Relaxed structures: BaTiO3/LaGaO3 on BaTiO3(001)

Each layer is strained to the substrate's lattice, and an alloy is one ordered cell. In a superlattice, the layers' middles were held while the interfaces relaxed.

Bulk LaGaO3, strained in its (001) plane, started from a⁻a⁻c⁻ tilts (LaGaO3), relaxed in r2SCAN:
{"group": "C2/c", "cell": {"a": 9.467, "b": 5.649, "c": 5.649, "beta": 126.61}, "sites": [["Ga", "4d", 0.25, 0.25, 0.5], ["La", "4e", 0, 0.256, 0.75], ["O", "4e", 0, 0.1724, 0.25], ["O", "8f", 0.209, 0.4995, 0.2085]]}
